Relaxed structures: Na on InGaAs2(001)

The contact is strained to fit the semiconductor's face, in one or more orientations, and the learned potential PET-MAD chose the terminations. DFT then relaxed each cell, with the semiconductor's middle held.

A periodic cell with two interfaces (As51Ga23In20Na32), relaxed in r2SCAN:
126
Lattice="4.1541 8.3083 0 -8.3083 4.1541 0 -4.1543 4.2518 38.2297" pbc="T T T"
Ga 0 0 0
Ga -4.154 4.154 0
Ga 0 4.154 0
Ga -4.154 8.308 0
Ga 0 8.308 0
As -6.231 4.154 1.363
As -2.077 4.154 1.363
As -6.231 8.308 1.363
As -2.077 8.308 1.363
As 2.077 8.308 1.363
In -2.077 2.077 2.96
In -6.231 6.231 2.96
In -2.077 6.231 2.96
In 2.077 6.231 2.96
In -2.077 10.385 2.96
As 0 2.077 4.557
As -4.154 6.231 4.557
As 0 6.231 4.557
As -4.154 10.385 4.557
As 0 10.385 4.557
Ga -4.154 4.154 5.92
Ga 0 4.154 5.92
Ga -4.154 8.308 5.92
Ga 0 8.308 5.92
Ga -4.154 12.462 5.92
As -6.225 4.166 7.291
As -2.076 4.168 7.277
As -2.085 8.236 7.281
As -6.235 8.322 7.281
As 2.084 8.322 7.269
In -2.042 10.331 8.818
In -2.14 2.089 8.872
In -6.128 6.271 8.899
In -6.232 10.41 8.873
In -2.144 6.186 8.966
As -8.302 6.238 10.517
As 0.02 6.225 10.537
As -4.149 10.428 10.483
As -0.028 10.355 10.474
As -4.16 6.242 10.654
Na -5.971 4.039 11.427
Ga -4.893 12.455 11.626
Ga -7.68 8.331 11.77
Ga -4.067 8.378 11.92
Ga -0.078 8.378 11.919
Na -2.383 2.858 12.491
Na -2.058 5.888 12.629
As 1.903 8.421 13.445
As -2.067 8.611 13.376
As -5.996 8.215 13.473
Na -8.095 6.152 14.031
Na -4.798 5.607 14.21
Na -4.138 10.68 14.225
Na 0.477 6.048 14.6
Na -0.583 10.702 14.792
As -2.16 4.262 15.109
Na -2.298 7.256 15.922
As -2.769 12.67 16.116
Na -5.88 13.862 16.182
Na -6.31 7.455 16.477
Na -4.235 4.721 17.314
Na -4.696 10.829 17.61
Na -1.018 4.453 17.88
Na -1.652 10.389 17.945
Na 0.539 7.532 18.429
Na -7.602 5.26 18.878
Na -2.8 7.299 19.59
Na -6.125 8.958 20.063
Na 1.248 10.295 20.272
As -5.487 11.918 20.257
Na -4.508 4.924 21.378
Na -3.137 10.423 21.447
Na -7.973 11.697 21.907
Na -9.091 8.36 22.003
Na -4.061 13.36 22.295
As 0.102 10.691 23.173
As -5.818 6.148 23.901
Ga -1.677 12.025 24.01
Na -2.002 8.662 24.408
As -3.856 11.101 24.417
Na -6.38 12.819 24.414
Na -5.872 9 24.462
Na -2.547 4.516 24.593
As -8.171 6.588 24.827
As -8.413 10.435 24.765
Ga -3.959 12.877 26.242
Ga -8.266 8.499 26.472
Na -4.345 6.342 26.649
Na -0.076 10.764 26.565
Ga -8.234 11.799 26.721
Na -4.079 10.134 27.066
As -10.456 8.425 27.583
As -6.183 8.401 27.71
As -2.014 8.358 27.665
As -6.115 12.57 27.66
As -2.039 12.562 27.733
In -2.077 6.266 29.325
In -6.195 14.712 29.279
In -6.301 6.321 29.354
In -6.275 10.43 29.373
In -2.026 10.465 29.394
As -4.175 6.33 30.931
As -4.155 10.474 30.944
As 0.058 10.487 30.943
As -8.34 6.335 30.963
As -8.335 10.486 30.958
Ga -4.154 4.252 32.31
Ga -8.308 8.406 32.31
Ga -4.154 8.406 32.31
Ga -8.308 12.56 32.31
Ga -4.154 12.56 32.31
As -10.386 8.406 33.672
As -6.231 8.406 33.672
As -2.077 8.406 33.672
As -6.231 12.56 33.672
As -2.077 12.56 33.672
In -6.231 6.329 35.27
In -10.386 10.483 35.27
In -6.231 10.483 35.27
In -2.077 10.483 35.27
In -6.231 14.637 35.27
As -8.308 6.329 36.867
As -4.154 6.329 36.867
As -8.308 10.483 36.867
As -4.154 10.483 36.867
As -8.308 14.637 36.867

A periodic cell with two interfaces (As60Ga29In24Na38), relaxed in r2SCAN:
151
Lattice="8.3083 0 0 0 12.4624 0 -4.5654 2.0283 38.5287" pbc="T T T"
Ga 0 0 0
Ga 4.154 0 0
Ga 0 4.154 0
Ga 4.154 4.154 0
Ga 0 8.308 0
Ga 4.154 8.308 0
As 2.077 4.154 1.363
As 6.231 4.154 1.363
As 2.077 8.308 1.363
As 6.231 8.308 1.363
As 2.077 12.462 1.363
As 6.231 12.462 1.363
In 2.077 2.077 2.96
In 6.231 2.077 2.96
In 2.077 6.231 2.96
In 6.231 6.231 2.96
In 2.077 10.385 2.96
In 6.231 10.385 2.96
As 0 2.077 4.557
As 4.154 2.077 4.557
As 0 6.231 4.557
As 4.154 6.231 4.557
As 0 10.385 4.557
As 4.154 10.385 4.557
Ga 0 4.154 5.92
Ga 4.154 4.154 5.92
Ga 0 8.308 5.92
Ga 4.154 8.308 5.92
Ga 0 12.462 5.92
Ga 4.154 12.462 5.92
As 2.08 4.15 7.316
As 6.23 4.149 7.258
As 2.071 8.328 7.283
As 6.24 8.277 7.271
As 2.075 12.46 7.312
As 6.229 12.494 7.282
In 6.21 10.379 8.814
In 2.083 2.064 8.941
In 6.197 2.118 8.895
In 6.287 6.193 8.875
In 2.107 6.265 8.887
In 2.009 10.379 8.929
As -0.051 2.137 10.512
As 4.217 6.213 10.484
As 0.023 6.26 10.535
As 4.171 10.239 10.479
As 4.179 2.002 10.577
As -0.114 10.45 10.555
Ga 5.025 8.258 11.811
Ga 4.889 12.21 11.803
Ga 4.21 4.163 11.941
Ga -0.609 8.321 11.902
Ga -0.849 12.607 11.857
Ga 0.019 4.194 11.981
Na 2.054 1.394 12.504
Na 2.18 6.88 12.453
Na 1.849 10.627 12.645
As 6.252 4.419 13.304
As 2.165 4.159 13.457
Na 5.634 1.75 13.603
Na 6.598 10.481 13.738
As 0.46 8.479 14.197
As 3.97 11.894 14.151
As -0.108 12.877 14.21
Na 6.274 6.965 14.335
Na 3.681 9.046 14.924
Na -0.184 3.181 15.024
Na 4.403 4.576 15.447
Na 2.433 1.477 15.482
Na 1.816 6.36 15.597
Na 1.209 10.931 15.678
Na 6.043 12.524 16.168
Na -1.159 8.618 16.774
As 4.606 7.1 16.886
Na -1.797 5.439 18.276
Na 0.334 2.519 19.05
Na 2.985 5.87 18.977
Na 4.532 2.235 19.062
Na 2.142 11.82 19.219
Na -1.206 11.565 19.348
Na 4.673 8.655 19.37
Na 0.841 8.738 20.404
As 3.111 7.182 21.543
As -1.743 9.953 21.659
Na 0.775 5.383 21.756
Na -2.29 7.056 21.928
As 0.448 11.33 21.858
Na 2.216 1.179 22.067
Na -2.133 12.95 22.257
Na 3.971 4.449 22.442
Na 3.522 9.908 22.45
Na 0.029 8.764 23.61
As -0.432 5.723 24.379
Na 2.267 6.816 24.365
As 3.99 13.483 24.36
Na -2.168 3.262 24.63
Na -2.544 10.882 24.667
Na 1.647 11.487 24.688
Na 1.452 3.297 24.766
Na -2.842 7.113 24.977
As 3.812 4.696 25.363
Ga -0.372 9.667 26.448
Ga 3.835 2.54 26.489
Ga 3.662 9.178 26.475
Ga -0.323 7.059 26.594
Na 3.802 12.185 27.041
Ga 3.685 6.489 27.089
Na -0.476 12.611 27.077
Na -0.443 4.115 27.179
As 1.689 2.042 27.756
As -2.453 2.073 27.869
As -2.501 10.221 27.881
As 1.693 10.22 27.905
As -2.378 6.247 28.126
As 1.523 6.214 28.182
In 1.703 12.433 29.546
In -2.522 4.046 29.645
In 1.69 3.971 29.621
In -2.513 12.414 29.579
In -2.469 8.312 29.7
In 1.644 8.311 29.731
As -0.409 4.079 31.228
As 3.732 4.099 31.244
As -0.399 12.411 31.167
As 3.739 12.409 31.21
As -0.421 8.284 31.305
As 3.749 8.267 31.27
Ga -0.411 2.028 32.609
Ga 3.743 2.028 32.609
Ga -0.411 6.182 32.609
Ga 3.743 6.182 32.609
Ga -0.411 10.337 32.609
Ga 3.743 10.337 32.609
As -2.488 2.028 33.971
As 1.666 2.028 33.971
As -2.488 6.182 33.971
As 1.666 6.182 33.971
As -2.488 10.337 33.971
As 1.666 10.337 33.971
In -2.488 4.105 35.569
In 1.666 4.105 35.569
In -2.488 8.26 35.569
In 1.666 8.26 35.569
In -2.488 12.414 35.569
In 1.666 12.414 35.569
As -0.411 4.105 37.166
As 3.743 4.105 37.166
As -0.411 8.26 37.166
As 3.743 8.26 37.166
As -0.411 12.414 37.166
As 3.743 12.414 37.166

A periodic cell with two interfaces (As51Ga23In20Na34), relaxed in r2SCAN:
128
Lattice="4.1541 4.1541 0 -12.4624 8.3083 0 -4.0007 1.9806 39.1337" pbc="T T T"
Ga 0 0 0
Ga -4.154 4.154 0
Ga 0 4.154 0
Ga -8.308 8.308 0
Ga -4.154 8.308 0
As -6.231 4.154 1.363
As -2.077 4.154 1.363
As 2.077 4.154 1.363
As -10.385 8.308 1.363
As -6.231 8.308 1.363
In -2.077 2.077 2.96
In -6.231 6.231 2.96
In -2.077 6.231 2.96
In -10.385 10.385 2.96
In -6.231 10.385 2.96
As 0 2.077 4.557
As -8.308 6.231 4.557
As -4.154 6.231 4.557
As 0 6.231 4.557
As -8.308 10.385 4.557
Ga -4.154 4.154 5.92
Ga 0 4.154 5.92
Ga -12.462 8.308 5.92
Ga -8.308 8.308 5.92
Ga -4.154 8.308 5.92
As -10.384 8.285 7.241
As -2.066 4.139 7.289
As -6.254 4.155 7.325
As 2.066 4.185 7.273
As -6.208 8.286 7.305
In -10.441 10.371 8.773
In -2.082 2.084 8.915
In -2.125 6.191 8.901
In -6.115 10.392 8.859
In -6.278 6.24 8.956
As -8.317 10.588 10.28
As 0.033 2.015 10.559
As -4.177 6.136 10.564
As -0.003 6.349 10.599
As -8.328 6.342 10.722
Ga -0.553 4.158 11.482
Ga -7.919 8.624 11.522
Na -2.634 8.201 11.629
Na -9.992 12.244 11.803
Na -10.83 8.096 11.895
Ga -3.929 4.326 12.226
Na -5.67 6.984 12.855
As -1.847 4.104 13.469
Na 0.444 5.973 13.792
As -7.437 8.941 13.825
Na -12.525 10.16 13.806
Na -8.904 6.304 13.972
As -5.495 4.437 14.203
Ga -7.787 11.458 14.6
As -10.332 12.043 14.651
Na -3.061 6.298 14.914
Na -9.743 9.354 15.781
Na -0.244 3.892 16.411
Na -6.227 8.442 16.374
Na -3.821 3.415 16.638
Na -6.636 5.062 16.78
As -6.991 11.106 17
Na -9.314 12.788 17.176
Na -8.805 7.304 18.703
Na -2.029 5.355 19.309
Na -4.926 7.938 19.535
Na -11.562 10.5 19.55
Na -7.761 10.646 19.732
Na -2.841 1.888 19.875
Na -5.437 4.519 19.948
Na -7.359 6.374 22.177
Na -9.344 12.55 22.379
Na -3.502 6.788 22.57
Na -10.142 8.846 22.678
Na -4.23 3.223 23.034
Na -12.582 11.655 22.993
Na -6.338 9.515 23.063
As -2.053 4.854 24.547
As -8.219 7.884 24.511
As -8.306 5.406 24.948
As -12.192 9.187 24.853
Na -2.16 2.113 25.211
Na -5.792 6.934 25.469
Na -9.791 10.952 25.533
Na -2.261 7.504 25.653
As 0.002 4.478 25.879
Na -10.621 7.094 25.947
As -3.982 4.613 26.056
Ga -12.36 10.415 27.077
Ga -4.061 2.274 27.431
Ga -4.087 9.127 27.405
Na -8.093 8.35 27.515
Ga -3.989 6.504 27.776
As -10.255 10.25 28.385
As -6.049 10.186 28.546
As -14.371 10.284 28.588
As -6.222 6.103 28.69
As -1.848 6.221 28.912
In -10.3 8.194 30.125
In -10.237 12.237 30.111
In -1.834 3.986 30.275
In -6.144 8.249 30.309
In -6.051 4.159 30.431
As -12.338 8.194 31.793
As -8.25 8.225 31.842
As -3.919 4.07 31.891
As -4.048 8.208 31.892
As -12.232 12.357 31.851
Ga -8.155 6.135 33.214
Ga -4.001 6.135 33.214
Ga 0.153 6.135 33.214
Ga -12.309 10.289 33.214
Ga -8.155 10.289 33.214
As -6.078 6.135 34.576
As -1.924 6.135 34.576
As -14.386 10.289 34.576
As -10.232 10.289 34.576
As -6.078 10.289 34.576
In -6.078 4.058 36.174
In -1.924 4.058 36.174
In -10.232 8.212 36.174
In -6.078 8.212 36.174
In -10.232 12.366 36.174
As -4.001 4.058 37.771
As -12.309 8.212 37.771
As -8.155 8.212 37.771
As -4.001 8.212 37.771
As -12.309 12.366 37.771
